Relaxed point defects in ZnGa3ON3 (Pmn21)

Each is one defect in a periodic cell, named by the atoms that it adds and removes. Nearby atoms may have rearranged, and its site needn't be the most stable one. Unless it was free, the lattice is the bulk crystal's, which may come from another functional.

Ga in place of one O atom (Ga37N36O11Zn12, charge -3), loosely relaxed in r2SCAN:
96
Lattice="0 0 -10.3858 9.5665 0 -5.1929 0 -11.0916 0" pbc="T T T"
Ga 9.552 -5.054 -15.562
Ga 9.535 -10.717 -13.648
N 7.912 -7.717 -13.647
N 6.305 -5.103 -13.623
N 9.557 -5.043 -13.615
N 7.864 -2.462 -13.632
O 6.148 -10.524 -13.533
Ga 6.397 -8.72 -12.973
Ga 7.943 -5.923 -12.985
Ga 6.297 -3.283 -12.977
Ga 9.552 -3.158 -13.006
Zn 7.699 -0.609 -12.848
O 1.688 -0.616 -11.21
Zn 9.524 -10.611 -11.046
N 3.161 -8.73 -11.022
N 6.356 -8.695 -11.049
N 9.554 -8.587 -10.987
N 1.576 -5.963 -11.026
N 4.755 -6 -11.024
N 7.939 -5.94 -11.029
N 6.323 -3.258 -11.024
N 3.18 -3.24 -11.021
N 9.551 -3.23 -11.048
O 4.711 -0.542 -10.917
O 7.782 -0.621 -10.756
Zn 6.282 -10.525 -10.368
Ga 4.755 -7.852 -10.387
Ga 1.555 -7.838 -10.396
Ga 7.944 -7.805 -10.399
Ga 3.172 -5.079 -10.376
Ga 6.337 -5.09 -10.369
Ga 9.555 -5.078 -10.392
Ga 1.584 -2.307 -10.356
Zn 3.047 -10.584 -10.325
Ga 4.758 -2.352 -10.335
Ga 7.939 -2.433 -10.342
O 9.549 -10.499 -8.464
N 7.93 -7.819 -8.454
N 1.646 -7.704 -8.457
O 6.393 -10.493 -8.366
N 4.787 -7.849 -8.436
N 3.233 -5.092 -8.434
N 6.364 -5.103 -8.419
N 9.554 -5.11 -8.435
N 1.666 -2.437 -8.441
N 4.809 -2.35 -8.417
N 7.968 -2.438 -8.44
O 3.388 -10.514 -8.34
Zn 8.002 -0.521 -8.006
Ga 9.557 -8.702 -7.885
Ga 3.158 -8.705 -7.78
Ga 0.007 -8.586 -7.77
Ga 4.784 -6.024 -7.782
Ga 7.964 -5.999 -7.781
Ga 1.604 -5.919 -7.789
Ga 3.236 -3.274 -7.789
Ga 6.379 -3.257 -7.765
Ga 9.553 -3.267 -7.768
Ga 6.373 -8.708 -7.742
Zn 1.839 -0.581 -7.68
Zn 4.9 -0.518 -7.726
N 9.557 -8.654 -5.978
O 7.846 -0.618 -6.009
N 3.185 -8.696 -5.858
N 6.38 -8.729 -5.826
N 4.785 -5.999 -5.83
N 7.963 -5.967 -5.834
N 1.601 -5.943 -5.835
N 3.21 -3.254 -5.837
N 6.354 -3.242 -5.823
N 9.553 -3.213 -5.822
O 4.817 -0.541 -5.722
O 1.722 -0.606 -5.605
Zn 9.56 -10.61 -5.492
Zn 3.236 -10.529 -5.183
Ga 4.786 -7.853 -5.19
Ga 1.599 -7.808 -5.203
Ga 7.991 -7.846 -5.202
Ga 3.202 -5.088 -5.18
Ga 6.369 -5.082 -5.18
Ga 1.595 -2.421 -5.159
Ga 7.953 -2.31 -5.157
Zn 6.481 -10.586 -5.132
Ga 4.776 -2.353 -5.14
N 1.617 -7.818 -3.259
N 1.566 -2.433 -3.257
O 3.14 -10.494 -3.181
N 4.763 -7.856 -3.242
N 3.174 -5.104 -3.229
N 4.727 -2.356 -3.223
Zn 1.532 -0.517 -2.82
Ga 3.174 -8.711 -2.551
Ga 1.577 -6 -2.586
Ga 4.755 -6.031 -2.589
Ga 3.156 -3.256 -2.579
Zn 4.634 -0.521 -2.538

Ga in place of one O atom (Ga37N36O11Zn12, charge +2, atomic moments summing to 0.7 μB), loosely relaxed in r2SCAN:
96
Lattice="0 0 -10.3858 9.5665 0 -5.1929 0 -11.0916 0" pbc="T T T"
O 6.282 -10.512 -13.568
N 7.982 -7.879 -13.643
N 6.405 -5.079 -13.639
N 8.031 -2.223 -13.642
Ga 6.354 -8.686 -12.966
Ga 7.986 -6.008 -12.99
Ga 6.366 -3.251 -12.996
Zn 7.466 -0.578 -12.645
N 6.369 -8.707 -11.055
N 6.391 -3.223 -11.052
O 1.691 -0.555 -11.072
N 3.195 -8.705 -11.036
N 9.565 -8.727 -11.01
N 1.592 -5.984 -11.036
N 4.785 -5.966 -11.045
N 7.975 -5.985 -11.047
N 3.2 -3.232 -11.025
O 4.805 -0.549 -10.95
O 7.922 -0.555 -10.788
Zn 3.206 -10.55 -10.412
Ga 1.593 -7.839 -10.41
Ga 4.781 -7.809 -10.403
Ga 7.956 -7.827 -10.402
Ga 3.184 -5.087 -10.4
Ga 6.381 -5.087 -10.399
Ga 4.794 -2.369 -10.36
Ga 1.613 -2.344 -10.424
Zn 6.307 -10.497 -10.313
Ga 7.976 -2.42 -10.308
Ga 0.003 -0.564 -8.651
N 1.587 -7.879 -8.451
N 4.785 -7.819 -8.454
N 7.963 -7.831 -8.458
O 3.283 -10.512 -8.377
N 0.001 -5.079 -8.446
N 3.161 -5.079 -8.446
N 6.372 -5.085 -8.447
N 4.779 -2.351 -8.441
N 7.971 -2.388 -8.416
N 1.534 -2.225 -8.448
O 6.382 -10.487 -8.339
Zn 7.951 -0.516 -7.893
Ga 3.214 -8.685 -7.771
Ga 6.377 -8.668 -7.753
Ga 1.582 -6.009 -7.795
Ga 4.78 -5.979 -7.802
Ga 7.967 -5.989 -7.798
Ga 0.001 -3.281 -7.762
Ga 3.202 -3.251 -7.803
Ga 6.371 -3.257 -7.787
Zn 4.889 -0.519 -7.772
Ga 0.002 -8.706 -7.72
Zn 2.101 -0.577 -7.45
N 3.197 -8.708 -5.861
N 1.591 -5.985 -5.851
N 4.782 -5.966 -5.852
N 3.177 -3.225 -5.859
O 7.873 -0.555 -5.878
N 6.372 -8.705 -5.842
N 7.974 -5.984 -5.844
N 0.002 -3.234 -5.838
N 6.367 -3.232 -5.832
O 4.762 -0.549 -5.759
O 1.644 -0.556 -5.592
Zn 0 -10.568 -5.181
Zn 6.359 -10.549 -5.217
Ga 1.61 -7.828 -5.21
Ga 4.786 -7.809 -5.21
Ga 7.974 -7.838 -5.216
Ga 0 -5.1 -5.19
Ga 3.187 -5.087 -5.204
Ga 6.383 -5.087 -5.209
Ga 4.773 -2.369 -5.168
Ga 7.955 -2.344 -5.232
Zn 3.259 -10.499 -5.12
Ga 1.594 -2.421 -5.114
N 1.602 -7.833 -3.266
N 4.781 -7.819 -3.261
N 3.193 -5.087 -3.253
N 0 -5.099 -3.244
N 1.596 -2.39 -3.221
N 4.789 -2.35 -3.248
O -0.001 -10.518 -3.143
O 3.183 -10.488 -3.145
Zn 1.612 -0.518 -2.702
Ga -0.001 -8.666 -2.615
Ga 3.19 -8.668 -2.561
Ga 1.6 -5.991 -2.605
Ga 4.788 -5.979 -2.609
Ga 0.001 -3.265 -2.59
Ga 3.198 -3.258 -2.594
Zn 4.678 -0.52 -2.576
N -0.001 -8.701 -0.692
N 0.001 -3.219 -0.635
Zn -0.001 -10.594 -0.409
Ga 0 -5.082 -0.018

Ga in place of one O atom (Ga37N36O11Zn12, charge -2, atomic moments summing to 0.7 μB), loosely relaxed in r2SCAN:
96
Lattice="0 0 -10.3858 9.5665 0 -5.1929 0 -11.0916 0" pbc="T T T"
Ga 9.554 -10.763 -13.75
N 7.946 -7.758 -13.624
N 6.342 -5.098 -13.62
N 7.903 -2.404 -13.617
O 6.145 -10.511 -13.525
Ga 6.392 -8.705 -12.963
Ga 4.774 -6.015 -12.972
Ga 7.965 -5.944 -12.98
Ga 6.33 -3.273 -12.978
Ga 9.551 -8.656 -12.868
Zn 7.678 -0.551 -12.855
O 1.74 -0.631 -11.214
N 3.178 -8.733 -11.016
N 6.372 -8.698 -11.041
N 1.59 -5.983 -11.016
N 4.777 -5.999 -11.022
N 7.958 -5.95 -11.025
N 3.194 -3.252 -11.017
N 6.352 -3.248 -11.028
N 9.564 -8.614 -10.93
O 4.751 -0.554 -10.917
O 7.875 -0.588 -10.813
Zn 6.307 -10.531 -10.376
Ga 1.566 -7.859 -10.383
Ga 4.77 -7.85 -10.381
Ga 7.943 -7.798 -10.376
Ga 0.001 -5.066 -10.372
Ga 3.187 -5.092 -10.375
Ga 6.358 -5.086 -10.37
Ga 7.966 -2.424 -10.358
Zn 3.091 -10.588 -10.327
Ga 4.775 -2.367 -10.334
Ga 1.604 -2.318 -10.349
N 7.983 -2.434 -8.457
O 6.407 -10.495 -8.379
O 9.565 -10.515 -8.45
N 1.61 -7.779 -8.43
N 4.793 -7.848 -8.432
N 7.943 -7.825 -8.436
N 0.003 -5.054 -8.424
N 3.223 -5.112 -8.43
N 6.378 -5.104 -8.418
N 1.671 -2.415 -8.427
N 4.819 -2.366 -8.417
O 3.415 -10.516 -8.339
Zn 7.979 -0.537 -7.989
Ga 3.177 -8.711 -7.771
Ga 1.601 -5.958 -7.788
Ga 4.793 -6.02 -7.78
Ga 7.974 -5.999 -7.774
Ga 3.239 -3.283 -7.79
Ga 6.396 -3.261 -7.767
Ga 0.005 -3.18 -7.813
Ga 6.377 -8.71 -7.735
Zn 1.861 -0.546 -7.683
Zn 4.916 -0.533 -7.729
O 7.827 -0.63 -6.015
N 0.003 -3.236 -5.859
N 3.196 -8.701 -5.849
N 6.389 -8.734 -5.819
N 1.609 -5.955 -5.832
N 4.797 -5.999 -5.828
N 7.978 -5.983 -5.826
N 3.221 -3.254 -5.839
N 6.379 -3.249 -5.82
O 4.818 -0.551 -5.723
O 1.691 -0.592 -5.625
Zn 0.003 -10.572 -5.437
Zn 3.251 -10.537 -5.188
Ga 8.002 -7.859 -5.188
Ga 1.624 -7.803 -5.185
Ga 4.797 -7.849 -5.186
Ga 0.002 -5.082 -5.193
Ga 3.212 -5.09 -5.181
Ga 6.384 -5.09 -5.18
Ga 1.61 -2.425 -5.168
Ga 7.971 -2.317 -5.157
Zn 6.475 -10.587 -5.13
Ga 4.794 -2.366 -5.144
N 1.587 -2.436 -3.265
O 3.155 -10.491 -3.188
N 1.624 -7.825 -3.246
N 4.773 -7.843 -3.237
N 0.002 -5.112 -3.235
N 3.188 -5.105 -3.229
N 4.75 -2.361 -3.226
Zn 1.586 -0.539 -2.804
Ga 0.001 -8.69 -2.666
Ga 1.595 -6.001 -2.579
Ga 0.002 -3.266 -2.581
Ga 3.176 -3.262 -2.578
Ga 3.19 -8.707 -2.546
Zn 4.641 -0.53 -2.538
N 0.001 -8.684 -0.762
N 0.003 -3.217 -0.63
Zn 0.005 -10.662 -0.402

Ga in place of one N atom (Ga37N35O12Zn12, charge +2), loosely relaxed in r2SCAN:
96
Lattice="0 0 -10.3858 9.5665 0 -5.1929 0 -11.0916 0" pbc="T T T"
O 9.564 -10.768 -13.934
Ga 9.559 -8.896 -13.805
N 7.956 -7.832 -13.685
N 6.378 -5.101 -13.622
N 7.962 -2.37 -13.629
O 6.405 -10.521 -13.51
Ga 4.79 -5.994 -12.976
Ga 7.984 -5.992 -12.986
Ga 6.369 -3.244 -13.002
Zn 4.818 -0.512 -12.961
Zn 8.012 -0.513 -13.003
Ga 6.404 -8.703 -12.94
N 6.344 -3.237 -11.054
N 3.236 -8.736 -11.018
N 6.469 -8.693 -11.006
N 4.78 -5.996 -11.024
N 1.601 -5.938 -11.024
N 7.97 -5.933 -11.024
N 3.2 -3.227 -11.042
O 1.69 -0.585 -11
O 7.946 -0.593 -10.939
O 4.803 -0.524 -10.942
Ga 1.687 -7.766 -10.459
Zn 6.378 -10.554 -10.382
Ga 4.806 -7.824 -10.37
Ga -0.001 -5.054 -10.372
Ga 3.207 -5.057 -10.376
Ga 6.342 -5.058 -10.388
Ga 7.933 -2.447 -10.382
Ga 4.777 -2.344 -10.36
Zn 3.209 -10.573 -10.337
Ga 1.61 -2.384 -10.347
Ga 7.929 -7.675 -10.24
Zn 9.563 -0.1 -10.011
N 1.604 -7.836 -8.482
N 7.972 -2.366 -8.469
O 6.346 -10.519 -8.366
N 4.769 -7.851 -8.423
N -0.001 -5.09 -8.427
N 3.188 -5.102 -8.427
N 6.367 -5.088 -8.44
N 1.602 -2.365 -8.436
N 4.782 -2.345 -8.446
O 3.163 -10.522 -8.317
N 7.962 -7.829 -8.33
Ga 3.165 -8.705 -7.751
Ga 1.582 -5.991 -7.791
Ga 4.781 -5.995 -7.783
Ga 7.967 -5.933 -7.769
Ga 0 -3.233 -7.808
Ga 3.196 -3.242 -7.809
Ga 6.362 -3.237 -7.8
Ga 9.565 -3.221 -7.792
Zn 7.834 -0.56 -7.775
Zn 1.555 -0.509 -7.806
Zn 4.75 -0.513 -7.77
Ga 6.338 -8.723 -7.744
Ga 0.04 -9.129 -6.228
N 0.002 -3.22 -5.854
N 3.226 -3.231 -5.86
N 6.369 -3.227 -5.85
N 3.094 -8.694 -5.819
N 6.325 -8.737 -5.839
N 4.784 -5.995 -5.832
N 1.604 -5.927 -5.831
N 7.965 -5.938 -5.836
O 7.881 -0.587 -5.811
N 9.564 -8.716 -5.713
O 1.623 -0.587 -5.738
O 4.771 -0.521 -5.75
Ga 7.871 -7.766 -5.272
Zn 3.199 -10.553 -5.181
Ga 4.757 -7.824 -5.178
Ga 3.226 -5.051 -5.194
Ga 6.36 -5.057 -5.184
Ga 0.003 -5.043 -5.186
Ga 1.636 -2.442 -5.185
Ga 7.961 -2.386 -5.155
Ga 4.795 -2.34 -5.166
Zn 6.366 -10.569 -5.144
Ga 1.643 -7.663 -5.039
N 1.593 -2.364 -3.274
N 4.783 -2.343 -3.252
O 3.224 -10.513 -3.167
N 4.799 -7.849 -3.231
N 0 -5.075 -3.239
N 3.201 -5.087 -3.244
N 1.612 -7.819 -3.131
O 0.004 -10.542 -3.017
Ga 1.601 -5.929 -2.569
Ga 3.204 -3.235 -2.607
Zn 1.739 -0.558 -2.579
Ga 0.005 -8.681 -2.498
Ga 3.232 -8.717 -2.541
N 0.001 -3.212 -0.651
Zn 0.002 -10.731 -0.331

Ga in place of one N atom (Ga37N35O12Zn12, charge +4), loosely relaxed in r2SCAN:
96
Lattice="0 0 -10.3858 9.5665 0 -5.1929 0 -11.0916 0" pbc="T T T"
N 7.912 -7.8 -13.695
N 6.376 -5.075 -13.671
N 7.973 -2.362 -13.618
O 6.404 -10.502 -13.532
Zn 7.927 -0.53 -13.065
Ga 6.366 -8.684 -12.969
Ga 7.967 -5.971 -13.023
Ga 6.349 -3.243 -13.033
Zn 4.838 -0.509 -12.986
N 3.229 -8.72 -11.078
N 6.402 -8.731 -11.052
N 4.788 -5.969 -11.078
N 7.994 -6.01 -11.062
N 1.605 -5.935 -11.084
N 3.183 -3.194 -11.085
N 6.359 -3.223 -11.082
O 4.835 -0.525 -10.97
O 1.664 -0.536 -10.826
O 8.162 -0.42 -10.85
Ga 1.719 -7.741 -10.469
Ga 7.937 -2.418 -10.453
Zn 6.401 -10.567 -10.372
Ga 4.793 -7.802 -10.419
Ga 6.368 -5.078 -10.43
Ga 9.565 -5.081 -10.409
Ga 3.207 -5.045 -10.433
Ga 4.774 -2.343 -10.391
Zn 3.284 -10.524 -10.348
Ga 7.869 -7.781 -10.341
Ga 1.604 -2.391 -10.337
Ga -0.001 -8.652 -8.579
N 1.656 -7.804 -8.5
N 4.784 -7.822 -8.474
N 0 -5.096 -8.47
N 3.19 -5.076 -8.479
N 6.39 -5.061 -8.487
N 4.793 -2.333 -8.478
N 8.028 -2.253 -8.504
O 6.319 -10.509 -8.371
N 7.991 -7.851 -8.418
N 1.595 -2.365 -8.424
O 3.169 -10.502 -8.342
O 0.003 -10.415 -7.895
Zn 1.648 -0.532 -7.882
Ga 3.205 -8.684 -7.776
Ga 6.343 -8.698 -7.79
Ga 1.6 -5.973 -7.83
Ga 4.786 -5.969 -7.835
Ga 7.971 -5.951 -7.828
Ga 0.001 -3.262 -7.824
Ga 3.219 -3.246 -7.839
Ga 6.378 -3.22 -7.843
Zn 4.733 -0.51 -7.792
Zn 7.687 -0.518 -7.588
Ga 0.018 -10.056 -5.972
N 3.167 -8.732 -5.861
N 6.336 -8.723 -5.887
N 1.569 -6.011 -5.869
N 4.78 -5.971 -5.885
N 7.96 -5.934 -5.892
N 0.002 -3.234 -5.872
N 3.208 -3.227 -5.888
N 6.386 -3.194 -5.893
O 4.74 -0.529 -5.777
O 1.42 -0.424 -5.667
N 9.565 -8.665 -5.649
O 7.905 -0.537 -5.638
Ga 7.843 -7.74 -5.278
Ga 1.634 -2.414 -5.262
Zn 3.177 -10.568 -5.181
Zn 6.288 -10.526 -5.153
Ga 1.684 -7.791 -5.152
Ga 4.772 -7.803 -5.223
Ga 3.198 -5.084 -5.237
Ga 6.361 -5.043 -5.239
Ga 4.794 -2.348 -5.198
Ga 7.968 -2.39 -5.146
Zn 0.003 -0.801 -4.083
N 4.787 -7.82 -3.28
N 0 -5.065 -3.276
N 3.175 -5.059 -3.293
N 1.535 -2.25 -3.312
N 4.772 -2.331 -3.285
O 3.25 -10.508 -3.178
N 1.576 -7.849 -3.224
O 0.001 -10.566 -2.674
Ga 3.188 -3.218 -2.65
Ga 3.226 -8.694 -2.598
Ga 1.597 -5.952 -2.636
Ga 4.78 -5.966 -2.644
Ga 0 -3.255 -2.593
Ga 0.001 -8.67 -2.489
Zn 1.885 -0.52 -2.389
N 0.003 -3.202 -0.661
Zn 0 -10.623 -0.421
Ga 0 -5.072 -0.032

Ga in place of one N atom (Ga37N35O12Zn12, charge -2), loosely relaxed in r2SCAN:
96
Lattice="0 0 -10.3858 9.5665 0 -5.1929 0 -11.0916 0" pbc="T T T"
N 7.943 -7.787 -13.751
N 6.378 -5.062 -13.626
N 7.973 -2.323 -13.614
O 6.412 -10.507 -13.525
Ga 6.423 -8.675 -12.95
Ga 7.978 -5.996 -12.995
Ga 6.383 -3.214 -12.987
Zn 4.825 -0.466 -12.953
Zn 8.078 -0.43 -12.944
N 3.157 -8.722 -11.066
N 1.592 -5.904 -11.052
N 6.246 -8.677 -11.05
N 4.74 -5.966 -11.039
N 7.923 -5.937 -11.043
N 6.32 -3.253 -11.04
N 3.192 -3.19 -11.027
O 1.667 -0.552 -10.98
O 7.853 -0.714 -10.946
O 4.787 -0.507 -10.934
Ga 1.593 -7.781 -10.493
Zn 3.189 -10.535 -10.35
Zn 6.454 -10.515 -10.418
Ga 4.704 -7.814 -10.397
Ga 7.863 -7.807 -10.361
Ga 6.33 -5.08 -10.395
Ga 3.18 -5.035 -10.385
Ga 7.935 -2.478 -10.361
Ga 1.599 -2.328 -10.337
Ga 4.783 -2.317 -10.35
Zn 9.549 -11.05 -10.048
O 0.003 -10.618 -8.717
N 1.629 -7.783 -8.569
N 4.756 -7.819 -8.452
O 6.335 -10.51 -8.373
N 7.905 -7.779 -8.388
N 0.001 -5.068 -8.438
N 3.191 -5.059 -8.439
N 6.357 -5.06 -8.442
N 7.963 -2.373 -8.443
N 1.593 -2.322 -8.422
N 4.779 -2.313 -8.43
O 3.154 -10.503 -8.338
O 9.561 -10.626 -8.027
Ga 0.009 -8.769 -8.043
Ga 3.148 -8.672 -7.757
Ga 6.34 -8.693 -7.77
Ga 1.596 -5.993 -7.808
Ga 4.777 -5.983 -7.797
Ga 7.962 -5.947 -7.796
Ga 0 -3.222 -7.793
Ga 3.187 -3.212 -7.796
Ga 6.357 -3.223 -7.785
Zn 4.736 -0.465 -7.764
Zn 7.853 -0.533 -7.772
Zn 1.494 -0.432 -7.753
N 3.322 -8.678 -5.856
N 6.408 -8.724 -5.867
N 9.565 -8.633 -5.934
N 1.646 -5.93 -5.856
N 7.976 -5.906 -5.857
N 3.246 -3.245 -5.85
Ga 0.002 -9.119 -5.843
N 4.829 -5.961 -5.847
N 0.002 -3.267 -5.841
N 6.377 -3.193 -5.833
O 1.694 -0.699 -5.751
O 7.893 -0.554 -5.782
O 4.777 -0.509 -5.743
Zn 9.564 -10.551 -5.489
Ga 7.974 -7.783 -5.291
Zn 3.114 -10.517 -5.226
Ga 1.706 -7.8 -5.18
Ga 4.862 -7.808 -5.204
Ga 0.001 -5.127 -5.217
Ga 3.236 -5.074 -5.206
Ga 6.391 -5.038 -5.187
Ga 1.632 -2.467 -5.169
Ga 4.787 -2.319 -5.156
Zn 6.37 -10.537 -5.15
Ga 7.97 -2.332 -5.142
N 4.816 -7.82 -3.26
N 0.002 -5.072 -3.259
N 3.213 -5.057 -3.254
N 1.603 -2.372 -3.25
O 3.23 -10.508 -3.184
N 1.66 -7.78 -3.2
N 4.79 -2.314 -3.236
Ga 0.002 -8.681 -2.695
Ga 3.228 -8.691 -2.584
Ga 4.79 -5.984 -2.603
Ga 1.61 -5.948 -2.606
Ga 0.001 -3.226 -2.599
Ga 3.211 -3.221 -2.592
Zn 1.706 -0.529 -2.588
N 0.001 -3.182 -0.645
Ga 0.001 -5.036 -0.002

Ga in place of one N atom (Ga37N35O12Zn12, charge +3, atomic moments summing to 0.7 μB), loosely relaxed in r2SCAN:
96
Lattice="0 0 -10.3858 9.5665 0 -5.1929 0 -11.0916 0" pbc="T T T"
N 7.91 -7.788 -13.689
N 6.37 -5.071 -13.676
N 7.97 -2.366 -13.631
O 6.397 -10.489 -13.544
Zn 7.921 -0.53 -13.056
Ga 6.369 -8.677 -12.957
Ga 7.965 -5.955 -13.018
Ga 6.35 -3.24 -13.032
Zn 4.842 -0.503 -12.992
N 3.233 -8.708 -11.08
N 4.787 -5.972 -11.078
N 7.985 -5.977 -11.065
N 1.604 -5.937 -11.085
N 3.184 -3.198 -11.092
N 6.347 -3.235 -11.083
N 6.441 -8.71 -11.041
O 4.814 -0.523 -10.977
O 8.015 -0.523 -10.969
O 1.67 -0.54 -10.816
Ga 1.707 -7.748 -10.459
Ga 7.927 -2.414 -10.462
Zn 6.394 -10.56 -10.394
Zn 3.278 -10.514 -10.352
Ga 4.817 -7.804 -10.421
Ga 7.999 -7.792 -10.382
Ga 6.368 -5.082 -10.429
Ga 9.564 -5.066 -10.416
Ga 3.207 -5.048 -10.438
Ga 4.773 -2.342 -10.396
Ga 1.604 -2.395 -10.344
Zn 9.563 -0.75 -9.243
Ga -0.001 -8.638 -8.458
N 1.657 -7.792 -8.494
N 4.784 -7.822 -8.474
N 0 -5.087 -8.474
N 3.196 -5.073 -8.484
N 6.391 -5.062 -8.483
N 4.795 -2.329 -8.481
N 8.03 -2.245 -8.505
O 3.178 -10.49 -8.355
O 6.318 -10.506 -8.38
N 7.999 -7.855 -8.427
N 1.598 -2.37 -8.441
Zn 1.66 -0.534 -7.87
O 0.004 -10.4 -7.814
Ga 3.201 -8.679 -7.767
Ga 6.355 -8.69 -7.8
Ga 1.602 -5.956 -7.825
Ga 4.788 -5.97 -7.835
Ga 7.974 -5.964 -7.835
Ga 0.002 -3.249 -7.825
Ga 3.218 -3.242 -7.839
Ga 6.382 -3.219 -7.85
Zn 4.732 -0.503 -7.798
O 9.563 -10.583 -7.747
Zn 7.674 -0.515 -7.575
N 3.125 -8.712 -5.853
N 6.331 -8.71 -5.89
N 1.577 -5.978 -5.872
N 4.781 -5.975 -5.885
N 7.961 -5.939 -5.894
N 0.001 -3.228 -5.875
N 3.222 -3.237 -5.889
N 6.387 -3.198 -5.899
Ga 0.021 -10.176 -5.844
O 1.57 -0.531 -5.792
O 4.76 -0.523 -5.783
O 7.9 -0.541 -5.623
Ga 7.857 -7.749 -5.267
Ga 1.643 -2.413 -5.269
Zn 3.178 -10.561 -5.198
Zn 6.296 -10.513 -5.155
Ga 1.564 -7.796 -5.189
Ga 4.748 -7.808 -5.226
Ga 3.199 -5.085 -5.238
Ga 9.565 -5.073 -5.23
Ga 6.361 -5.048 -5.244
Ga 4.797 -2.343 -5.205
Ga 7.968 -2.394 -5.15
N 4.787 -7.82 -3.279
N -0.001 -5.061 -3.278
N 3.174 -5.059 -3.292
N 4.772 -2.328 -3.29
N 1.535 -2.245 -3.312
O 3.25 -10.506 -3.184
N 1.569 -7.851 -3.233
Ga 3.185 -3.217 -2.657
Ga 3.214 -8.688 -2.607
Ga 1.594 -5.962 -2.642
Ga 4.778 -5.967 -2.643
Ga 0 -3.25 -2.601
Ga 0.001 -8.675 -2.478
Zn 1.888 -0.513 -2.383
N 0.002 -3.204 -0.669
N -0.001 -8.657 -0.451
Zn 0.002 -10.615 -0.402

Ga in place of one N atom (Ga37N35O12Zn12, charge +1, atomic moments summing to 0.7 μB), loosely relaxed in r2SCAN:
96
Lattice="0 0 -10.3858 9.5665 0 -5.1929 0 -11.0916 0" pbc="T T T"
Ga 9.565 -5.065 -15.576
N 7.936 -7.813 -13.733
N 6.37 -5.089 -13.632
N 7.967 -2.363 -13.628
O 6.403 -10.523 -13.512
Ga 9.546 -8.836 -13.439
Ga 6.41 -8.696 -12.965
Ga 7.974 -5.993 -13.016
Ga 6.372 -3.236 -13.002
Zn 4.809 -0.503 -12.966
Zn 8.023 -0.504 -12.989
N 7.956 -5.911 -11.051
N 6.341 -3.233 -11.054
N 3.224 -8.741 -11.029
N 6.459 -8.694 -11.028
N 4.779 -5.998 -11.037
N 1.597 -5.948 -11.029
N 3.201 -3.23 -11.041
O 1.669 -0.581 -10.973
O 7.938 -0.622 -10.941
O 4.797 -0.519 -10.945
Ga 1.629 -7.804 -10.467
Zn 6.397 -10.559 -10.393
Ga 4.79 -7.832 -10.383
Ga 3.198 -5.072 -10.384
Ga 6.336 -5.052 -10.397
Ga 7.938 -2.447 -10.372
Ga 4.777 -2.339 -10.361
Zn 3.196 -10.571 -10.338
Ga 7.898 -7.643 -10.26
Ga 1.606 -2.382 -10.346
O 0.004 -10.699 -8.677
N 1.61 -7.827 -8.52
N 7.969 -2.37 -8.458
O 6.353 -10.527 -8.376
N 4.771 -7.852 -8.437
N 7.946 -7.818 -8.355
N -0.001 -5.088 -8.437
N 3.192 -5.097 -8.437
N 6.365 -5.082 -8.448
N 1.602 -2.367 -8.435
N 4.781 -2.341 -8.446
O 3.168 -10.526 -8.32
Ga 3.155 -8.699 -7.775
Ga 6.342 -8.728 -7.756
Ga 1.588 -5.999 -7.816
Ga 4.782 -5.997 -7.795
Ga 7.966 -5.937 -7.775
Ga 0.001 -3.237 -7.807
Ga 3.198 -3.243 -7.809
Ga 6.362 -3.234 -7.797
Zn 7.861 -0.552 -7.759
Zn 1.552 -0.507 -7.801
Zn 4.76 -0.507 -7.771
Ga 0.001 -9.139 -5.972
N 6.338 -8.747 -5.855
N 1.606 -5.926 -5.851
N 0.005 -3.222 -5.854
N 3.234 -3.249 -5.86
N 3.106 -8.698 -5.841
N 9.562 -8.701 -5.833
N 4.792 -6.006 -5.844
N 7.966 -5.945 -5.848
N 6.371 -3.228 -5.847
O 1.662 -0.645 -5.759
O 7.904 -0.581 -5.783
O 4.777 -0.521 -5.751
Ga 7.923 -7.801 -5.286
Zn 3.177 -10.559 -5.198
Ga 4.773 -7.841 -5.193
Ga 3.232 -5.067 -5.202
Ga 6.368 -5.07 -5.192
Ga 0.001 -5.049 -5.205
Ga 1.643 -2.457 -5.177
Ga 7.967 -2.381 -5.154
Ga 4.793 -2.342 -5.168
Zn 6.379 -10.572 -5.147
Ga 1.67 -7.66 -5.047
Zn 0.032 -0.062 -4.84
N 0.001 -5.08 -3.255
N 3.199 -5.085 -3.252
N 1.599 -2.371 -3.264
N 4.784 -2.337 -3.253
O 3.213 -10.519 -3.177
N 4.794 -7.852 -3.244
N 1.625 -7.812 -3.146
O 0.002 -10.591 -2.962
Ga 0.002 -8.698 -2.564
Ga 4.787 -5.997 -2.604
Ga 1.6 -5.937 -2.571
Ga -0.001 -3.228 -2.601
Ga 3.209 -3.236 -2.604
Zn 1.713 -0.555 -2.562
Ga 3.226 -8.721 -2.549
N 0.003 -3.217 -0.653
Zn 0.003 -10.641 -0.259
